Ba2IrCuS6 (I4/m)

This crystal was built from Ba2IrCuO6 (I4/m; itself a constructed crystal) by replacing O by S.

PBEsol: plane-wave DFT (VASP), gave the structure
HSE06: hybrid DFT (VASP), at the PBEsol geometry
MACE-MPA-0: machine-learned potential, relaxed for itself
r2SCAN: meta-GGA DFT (GPAW), at the PBEsol geometry

Computing times, on virtual CPUs of a shared Intel Xeon server
Method | k-points | One run
PBEsol (VASP) | 8×8×8 | not given
r2SCAN (GPAW) | 8×8×8 | 11 min on 8 CPUs
HSE06 (VASP) | 4×4×4 | not given
MACE-MPA-0 | n/a | under 1 s on 1 CPU
One run is the wall time to compute the 10-atom cell from scratch, at fixed geometry with those k-points, plus any analysis of its bands, orbitals and charges, which differs between methods.

The cell's proportions changed by 30% as it relaxed. Spin-orbit coupling is left out of the properties listed below, though the crystal holds Ir. The formation energy's elemental references include the S8 molecule.

{"space_group": "I4/m (No. 87)", "abc_angstrom": [5.976, 5.976, 12.276], "angles": [90, 90, 90], "sites": [["S", "4e", 0, 0, 0.3025], ["S", "8h", 0.1217, 0.366, 0], ["Cu", "2a", 0, 0, 0], ["Ba", "4d", 0, 0.5, 0.25], ["Ir", "2b", 0, 0, 0.5]]}

Ba has 8 S at 3.06 to 3.25 Å; Cu has 4 S at 2.31 Å; Ir has 6 S at 2.40 to 2.42 Å.

Property | Method and value
Band gap (eV) | PBEsol gives 0.00, HSE06 gives 1.17, r2SCAN gives 0.20
Formation energy (eV/atom) | PBEsol gives −0.951, MACE-MPA-0 gives −0.881
Volume per atom (Å³) | PBEsol gives 21.92, MACE-MPA-0 gives 23.17

It has no band gap in PBEsol.

At 0 K, MACE-MPA-0 finds it unstable against strain.